Relaxed structures: Aea2 Si2CN4(100) on I4/mmm CaO2(001)

1 cell of Si2CN4(100) on 3 of CaO2(001), with [001] along [110]; the film is strained by −0.4% and −4.3% in the plane and +1.2% along its normal. The learned potential PET-MAD placed the film on the substrate, for up to three pairs of terminations. DFT then relaxed up to 6 Å on each side of the interface, with the rest of the substrate held and the rest of the film rigid, and the same atoms of each slab alone.

The interface (7 C, 18 Ca, 28 N, 36 O and 14 Si atoms), relaxed in r2SCAN+rVV10:
103
Lattice="3.2731 3.2731 0 -6.5462 3.2731 0 0 0 51.2" pbc="T T F"
O -3.276 3.264 6.715
O -0.003 3.264 6.715
O -3.276 6.537 6.715
Ca -1.639 1.629 7.537
Ca -4.912 4.902 7.537
Ca -1.639 4.902 7.537
O -3.273 3.267 8.224
O 0 3.267 8.224
O -3.273 6.54 8.224
O -1.651 1.641 10.076
O 1.622 1.641 10.076
O -1.651 4.914 10.076
Ca -3.283 3.274 10.838
Ca -0.01 3.274 10.838
Ca 3.264 3.274 10.838
O -1.637 1.637 11.574
O 1.637 1.637 11.574
O -1.637 4.91 11.574
O 0 0 13.387
O -3.273 3.273 13.387
O 0 3.273 13.387
Ca -1.637 1.637 14.139
Ca 1.637 1.637 14.139
Ca -1.637 4.91 14.139
O 0 0 14.891
O -3.273 3.273 14.891
O 0 3.273 14.891
O -1.637 1.637 16.704
O 1.637 1.637 16.704
O -1.637 4.91 16.704
Ca 0 0 17.456
Ca -3.273 3.273 17.456
Ca 0 3.273 17.456
O -1.637 1.637 18.208
O 1.637 1.637 18.208
O -1.637 4.91 18.208
O 0 0 20.021
O -3.273 3.273 20.021
O 0 3.273 20.021
Ca -1.644 1.633 20.586
Ca 1.623 1.633 20.835
Ca -1.63 4.888 20.866
O -0.063 0.037 21.509
O -3.232 3.208 21.516
O -0.009 3.248 21.518
O 1.603 1.749 23.268
O -1.589 4.91 23.272
Ca -6.503 3.261 23.945
O -1.621 1.762 24.126
Ca -3.342 3.364 24.082
Ca 0.044 3.34 24.468
O -4.932 4.837 24.753
O -1.694 4.957 24.761
O -1.44 1.076 25.447
N -2.99 2.934 26.678
N -0.171 3.008 26.782
Si -1.511 2.072 26.899
C -3.727 3.786 27.177
N -4.506 4.602 27.576
Si 0.996 2.695 27.917
N -1.352 0.851 28.089
N 0.391 2.414 29.516
Si -0.614 1.057 29.643
N -1.323 4.516 30.071
C -2.155 5.389 30.079
N -3.041 6.202 30.069
Si 0.04 3.673 30.625
N -1.845 1.365 30.803
N -0.252 3.038 32.197
Si -1.67 2.113 32.343
N -3.106 2.92 32.72
C -3.822 3.878 32.854
N -4.586 4.79 32.997
Si 0.95 2.801 33.4
N -1.391 0.933 33.552
N 0.242 2.566 34.942
Si -0.692 1.163 35.1
N -6.229 3.154 35.503
C -2.197 5.511 35.651
N -1.476 4.55 35.786
Si -0.037 3.745 36.153
N -1.893 1.396 36.304
N -0.252 3.038 37.708
Si -1.67 2.113 37.854
N -3.106 2.92 38.23
C -3.822 3.878 38.364
N -4.586 4.79 38.507
Si 0.95 2.801 38.911
N -1.391 0.933 39.062
N 0.234 2.568 40.446
Si -0.659 1.132 40.602
N -2.966 6.32 40.939
C -2.137 5.502 41.237
N -1.36 4.638 41.552
Si 0.037 3.706 41.722
N -1.817 1.358 41.849
N 0.001 2.788 43.193
Si -1.359 1.805 43.492
N -4.544 4.236 43.923
Si 1.482 2.536 43.97
C -3.536 3.55 44.007
N -2.62 2.802 44.087
N -0.978 0.54 44.504

The strained slab of Aea2 Si2CN4(100) alone (7 C, 28 N and 14 Si atoms), relaxed in r2SCAN+rVV10:
49
Lattice="3.2731 3.2731 0 -6.5462 3.2731 0 0 0 32" pbc="T T F"
N -0.622 3.452 7.13
N 1.623 1.811 7.514
Si -1.911 2.636 7.622
N -3.476 3.159 7.591
C -4.174 4.16 7.562
Si 0.643 3.068 8.141
N -1.663 1.173 8.437
N 0.208 2.605 9.783
Si -0.733 1.198 9.902
N -3.082 6.335 10.045
C -2.227 5.544 10.361
N -1.416 4.701 10.65
Si -0.037 3.775 11.014
N -1.871 1.395 11.176
N -0.255 3.058 12.564
Si -1.672 2.134 12.711
N -3.109 2.94 13.087
C -3.825 3.899 13.221
N -4.588 4.811 13.364
Si 0.947 2.821 13.768
N -1.393 0.954 13.919
N 0.239 2.587 15.309
Si -0.694 1.183 15.467
N -6.232 3.174 15.87
C -2.2 5.531 16.018
N -1.479 4.57 16.153
Si -0.039 3.766 16.52
N -1.895 1.417 16.671
N -0.255 3.058 18.075
Si -1.672 2.134 18.221
N -3.109 2.94 18.597
C -3.825 3.899 18.732
N -4.588 4.811 18.874
Si 0.947 2.821 19.278
N -1.393 0.954 19.43
N 0.231 2.589 20.813
Si -0.662 1.152 20.97
N -2.968 6.341 21.306
C -2.14 5.522 21.604
N -1.363 4.658 21.919
Si 0.035 3.726 22.09
N -1.819 1.379 22.216
N -0.001 2.808 23.56
Si -1.362 1.825 23.859
Si 1.48 2.557 24.337
N -4.547 4.257 24.29
C -3.539 3.571 24.374
N -2.623 2.822 24.454
N -0.98 0.56 24.871
